Relaxed structures: I4/mmm TiAl3(001) on I4/mcm AgAuF4(100)

4 cells of TiAl3(001) on 1 of AgAuF4(100), with [110] along [010]; the film is strained by +4.2% and +0.1% in the plane and −0.9% along its normal. The learned potential PET-MAD placed the film on the substrate, for up to three pairs of terminations. DFT then relaxed up to 6 Å on each side of the interface, with the rest of the substrate held and the rest of the film rigid, and the same atoms of each slab alone.

The interface (16 Ag, 36 Al, 16 Au, 64 F and 12 Ti atoms), relaxed in r2SCAN+rVV10:
144
Lattice="5.6233 0 0 0 10.8029 0 0 0 48" pbc="T T F"
F 4.431 1.355 7.118
F 1.191 4.026 7.121
F 1.2 6.756 7.117
F 4.446 9.42 7.121
Au 0.156 5.396 8.011
Au 5.474 10.796 8.01
Ag 2.811 2.695 8.091
Ag 2.811 8.097 8.099
F 0.91 1.361 8.918
F 4.703 4.039 8.92
F 4.717 6.763 8.919
F 0.927 9.444 8.924
F 3.752 1.381 9.972
F 1.873 4.013 9.973
F 1.869 6.78 9.974
F 3.756 9.418 9.977
Au 2.776 0 10.94
Ag 5.623 2.698 10.884
Au 2.847 5.399 10.939
Ag 0.002 8.1 10.882
F 1.805 1.383 11.907
F 3.823 4.02 11.908
F 3.82 6.782 11.906
F 1.8 9.424 11.91
F 4.64 1.384 12.808
F 0.983 4.018 12.808
F 0.983 6.785 12.808
F 4.64 9.419 12.808
Au 0 0 13.792
Ag 2.812 2.701 13.792
Au 0 5.401 13.792
Ag 2.812 8.102 13.792
F 0.983 1.384 14.775
F 4.64 4.018 14.775
F 4.64 6.785 14.775
F 0.983 9.419 14.775
F 3.795 1.384 15.62
F 1.828 4.018 15.62
F 1.828 6.785 15.62
F 3.795 9.419 15.62
Au 2.812 0 16.603
Ag 0 2.701 16.603
Au 2.812 5.401 16.603
Ag 0 8.102 16.603
F 1.828 1.384 17.587
F 3.795 4.018 17.587
F 3.795 6.785 17.587
F 1.828 9.419 17.587
F 4.64 1.384 18.432
F 0.983 4.018 18.432
F 0.983 6.785 18.432
F 4.64 9.419 18.432
Au 0 0 19.415
Ag 2.812 2.701 19.415
Au 0 5.401 19.415
Ag 2.812 8.102 19.415
F 0.983 1.384 20.398
F 4.64 4.018 20.398
F 4.64 6.785 20.398
F 0.983 9.419 20.398
F 3.795 1.384 21.243
F 1.828 4.018 21.243
F 1.828 6.785 21.243
F 3.795 9.419 21.243
Au 2.812 0 22.227
Ag 0 2.701 22.227
Au 2.812 5.401 22.227
Ag 0 8.102 22.227
F 1.828 1.384 23.21
F 3.795 4.018 23.21
F 3.795 6.785 23.21
F 1.828 9.419 23.21
F 4.785 1.265 23.963
F 0.936 6.776 24.032
F 0.898 4.038 24.146
F 4.716 9.372 24.283
Ag 2.73 2.804 24.952
Au 5.564 5.467 25.087
Ag 2.721 8.045 25.107
Au 0.038 0.023 25.179
F 4.633 6.88 26.049
F 0.956 1.497 26.115
F 4.541 4.157 26.125
F 3.827 1.545 26.405
F 0.965 9.555 26.363
F 1.722 6.625 26.825
F 3.69 9.048 27.221
Ag 5.483 2.848 27.831
Ag 0.241 7.956 27.921
Au 3.551 0.851 28.342
F 2.318 3.023 28.579
Au 0.848 5.378 28.582
Ti 3.686 9.202 29.026
F 0.924 0.734 29.204
F 3.115 7.203 29.231
F 3.813 4.806 29.382
F 1.881 9.328 29.701
Ti 2.116 3.772 30.319
Al 5.011 3.785 30.332
Ti 4.781 6.584 30.348
Ti 4.976 0.975 30.427
Al 0.219 9.092 30.415
Al 2.207 0.939 30.489
Al 1.95 6.595 30.593
Al 0.753 2.426 32.48
Al 3.566 2.479 32.474
Al 0.589 5.089 32.523
Al 3.442 5.164 32.515
Al 3.547 7.861 32.51
Al 3.561 10.578 32.542
Al 0.646 7.772 32.636
Al 0.705 10.577 32.597
Ti 2.111 1.099 34.621
Al 4.914 1.109 34.605
Al 2.095 3.787 34.601
Ti 4.906 3.792 34.636
Ti 2.059 6.48 34.612
Al 4.861 6.479 34.628
Al 2.105 9.194 34.598
Ti 4.899 9.196 34.601
Al 0.685 2.44 36.727
Al 3.495 2.44 36.725
Al 0.684 5.141 36.725
Al 3.497 5.141 36.727
Al 0.685 7.841 36.727
Al 3.495 7.842 36.725
Al 0.684 10.542 36.725
Al 3.497 10.542 36.727
Al 2.089 1.093 38.789
Al 4.9 3.793 38.789
Al 2.089 6.494 38.789
Al 4.9 9.195 38.789
Ti 4.901 1.091 38.859
Ti 2.089 3.792 38.859
Ti 4.901 6.492 38.859
Ti 2.089 9.193 38.859
Al 0.682 2.442 40.857
Al 3.494 2.445 40.859
Al 0.683 5.145 40.859
Al 3.494 5.143 40.857
Al 0.682 7.844 40.857
Al 3.494 7.846 40.859
Al 0.683 10.547 40.859
Al 3.494 10.544 40.857

The strained slab of I4/mmm TiAl3(001) alone (36 Al and 12 Ti atoms), relaxed in r2SCAN+rVV10:
48
Lattice="5.6233 0 0 0 10.8029 0 0 0 24" pbc="T T F"
Al 2.102 1.097 6.755
Ti 4.916 1.098 6.819
Ti 2.09 3.798 6.819
Al 4.905 3.798 6.756
Al 2.102 6.499 6.756
Ti 4.918 6.499 6.819
Ti 2.089 9.2 6.819
Al 4.904 9.2 6.755
Al 0.692 2.448 8.894
Al 3.503 2.448 8.893
Al 0.691 5.149 8.892
Al 3.503 5.149 8.895
Al 0.692 7.85 8.893
Al 3.504 7.85 8.893
Al 0.691 10.55 8.892
Al 3.503 10.551 8.894
Ti 2.098 1.098 11.04
Al 4.91 1.098 10.978
Al 2.096 3.799 10.978
Ti 4.908 3.798 11.04
Ti 2.099 6.499 11.04
Al 4.91 6.499 10.977
Al 2.096 9.2 10.978
Ti 4.908 9.2 11.04
Al 0.693 2.448 13.13
Al 3.503 2.448 13.129
Al 0.691 5.149 13.129
Al 3.505 5.148 13.13
Al 0.693 7.849 13.13
Al 3.503 7.849 13.129
Al 3.505 10.55 13.13
Al 0.691 10.55 13.129
Al 2.096 1.101 15.192
Al 4.908 3.801 15.192
Al 2.096 6.502 15.192
Al 4.908 9.203 15.192
Ti 4.909 1.099 15.262
Ti 2.097 3.8 15.262
Ti 4.909 6.5 15.262
Ti 2.097 9.201 15.262
Al 0.69 2.45 17.26
Al 3.502 2.452 17.262
Al 0.69 5.153 17.262
Al 3.501 5.151 17.26
Al 0.69 7.851 17.26
Al 3.502 7.854 17.262
Al 0.69 10.554 17.262
Al 3.501 10.552 17.26

The interface (16 Ag, 36 Al, 16 Au, 64 F and 12 Ti atoms), relaxed in r2SCAN+rVV10:
144
Lattice="5.6233 0 0 0 10.8029 0 0 0 48" pbc="T T F"
F 4.431 1.355 7.247
F 1.191 4.026 7.25
F 1.2 6.756 7.246
F 4.446 9.42 7.25
Au 0.156 5.396 8.14
Au 5.474 10.796 8.139
Ag 2.811 2.695 8.22
Ag 2.811 8.097 8.228
F 0.91 1.361 9.047
F 4.703 4.039 9.049
F 4.717 6.763 9.048
F 0.927 9.444 9.053
F 3.752 1.381 10.101
F 1.873 4.013 10.102
F 1.869 6.78 10.103
F 3.756 9.418 10.106
Ag 5.623 2.698 11.013
Ag 0.002 8.1 11.011
Au 2.776 0 11.069
Au 2.847 5.399 11.068
F 1.805 1.383 12.036
F 3.823 4.02 12.037
F 3.82 6.782 12.035
F 1.8 9.424 12.039
F 4.64 1.384 12.938
F 0.983 4.018 12.938
F 0.983 6.785 12.938
F 4.64 9.419 12.938
Au 0 0 13.921
Ag 2.812 2.701 13.921
Au 0 5.401 13.921
Ag 2.812 8.102 13.921
F 0.983 1.384 14.904
F 4.64 4.018 14.904
F 4.64 6.785 14.904
F 0.983 9.419 14.904
F 3.795 1.384 15.749
F 1.828 4.018 15.749
F 1.828 6.785 15.749
F 3.795 9.419 15.749
Au 2.812 0 16.732
Ag 0 2.701 16.732
Au 2.812 5.401 16.732
Ag 0 8.102 16.732
F 1.828 1.384 17.716
F 3.795 4.018 17.716
F 3.795 6.785 17.716
F 1.828 9.419 17.716
F 4.64 1.384 18.561
F 0.983 4.018 18.561
F 0.983 6.785 18.561
F 4.64 9.419 18.561
Au 0 0 19.544
Ag 2.812 2.701 19.544
Au 0 5.401 19.544
Ag 2.812 8.102 19.544
F 0.983 1.384 20.527
F 4.64 4.018 20.527
F 4.64 6.785 20.527
F 0.983 9.419 20.527
F 3.795 1.384 21.372
F 1.828 4.018 21.372
F 1.828 6.785 21.372
F 3.795 9.419 21.372
Au 2.812 0 22.356
Ag 0 2.701 22.356
Au 2.812 5.401 22.356
Ag 0 8.102 22.356
F 1.828 1.384 23.339
F 3.795 4.018 23.339
F 3.795 6.785 23.339
F 1.828 9.419 23.339
F 0.908 6.728 24.142
F 4.664 1.361 24.165
F 1.075 3.98 24.224
F 4.617 9.415 24.233
Au 0.018 5.321 25.156
Ag 2.762 8.092 25.245
Au 5.614 10.797 25.174
Ag 2.867 2.72 25.276
F 1.036 1.351 26.126
F 4.51 6.625 26.067
F 4.783 3.925 26.215
F 0.948 9.453 26.209
F 1.622 6.866 26.904
F 3.912 1.441 26.978
F 3.829 9.373 27.05
F 1.901 4.074 27.084
Ag 5.458 7.954 27.757
Ag 0.216 2.592 27.89
Au 4.415 0.057 28.545
Au 1.242 5.497 28.562
F 3.416 7.154 28.776
F 2.686 2.592 29.096
F 4.094 4.649 29.096
F 1.733 9.254 29.104
Al 5.553 4.018 30.081
Al 0.123 1.443 30.245
Al 2.797 4.059 30.167
Al 0.228 9.597 30.174
Al 0.143 6.906 30.275
Al 3.076 9.591 30.278
Al 3.06 1.399 30.369
Al 2.976 6.85 30.386
Ti 1.539 5.458 32.147
Ti 1.577 0.118 32.231
Ti 4.437 8.203 32.181
Al 1.567 2.784 32.327
Ti 4.388 2.788 32.281
Al 4.374 5.469 32.29
Al 1.605 8.211 32.331
Al 4.418 0.102 32.395
Al 0.165 6.83 34.346
Al 0.176 1.447 34.369
Al 2.973 1.443 34.366
Al 0.157 4.144 34.353
Al 2.967 4.14 34.351
Al 2.977 6.832 34.353
Al 0.182 9.533 34.364
Al 2.982 9.542 34.364
Ti 4.38 0.086 36.441
Ti 1.569 2.787 36.441
Ti 4.38 5.487 36.441
Ti 1.569 8.188 36.441
Al 1.567 0.086 36.503
Al 4.379 2.787 36.503
Al 1.567 5.487 36.503
Al 4.379 8.188 36.503
Al 0.162 1.437 38.629
Al 2.975 1.436 38.628
Al 0.163 4.137 38.628
Al 2.974 4.137 38.629
Al 0.162 6.838 38.629
Al 2.975 6.837 38.628
Al 0.163 9.538 38.628
Al 2.974 9.539 38.629
Ti 1.567 0.084 40.656
Ti 4.378 2.784 40.656
Ti 1.567 5.485 40.656
Ti 4.378 8.186 40.656
Al 4.378 0.084 40.755
Al 1.566 2.784 40.755
Al 4.378 5.485 40.755
Al 1.566 8.186 40.755

The strained slab of I4/mmm TiAl3(001) alone (36 Al and 12 Ti atoms), relaxed in r2SCAN+rVV10:
48
Lattice="5.6233 0 0 0 10.8029 0 0 0 24" pbc="T T F"
Al 0.174 1.444 6.745
Al 2.985 1.443 6.745
Al 0.173 4.144 6.745
Al 2.985 4.144 6.745
Al 0.173 6.846 6.745
Al 2.985 6.845 6.745
Al 0.173 9.546 6.745
Al 2.985 9.546 6.745
Ti 1.579 0.093 8.719
Ti 4.391 2.794 8.719
Ti 1.579 5.495 8.719
Ti 4.39 8.196 8.719
Al 4.39 0.093 8.825
Al 1.579 2.794 8.825
Al 4.39 5.495 8.825
Al 1.579 8.196 8.825
Al 0.173 1.444 10.857
Al 2.984 1.444 10.857
Al 0.172 4.145 10.858
Al 2.984 4.145 10.857
Al 0.173 6.846 10.858
Al 2.984 6.846 10.858
Al 0.172 9.546 10.858
Al 2.984 9.546 10.857
Ti 4.39 0.094 12.945
Ti 1.579 2.795 12.945
Ti 4.39 5.495 12.945
Ti 1.579 8.196 12.945
Al 1.577 0.094 13.007
Al 4.389 2.795 13.007
Al 1.577 5.496 13.007
Al 4.389 8.196 13.007
Al 0.172 1.445 15.133
Al 2.984 1.444 15.132
Al 0.173 4.145 15.132
Al 2.983 4.146 15.133
Al 0.172 6.846 15.133
Al 2.984 6.846 15.132
Al 0.173 9.546 15.132
Al 2.983 9.547 15.133
Ti 1.577 0.092 17.161
Ti 4.388 2.793 17.161
Ti 1.577 5.493 17.161
Ti 4.388 8.194 17.161
Al 4.387 0.092 17.259
Al 1.576 2.792 17.259
Al 4.387 5.493 17.259
Al 1.576 8.194 17.259
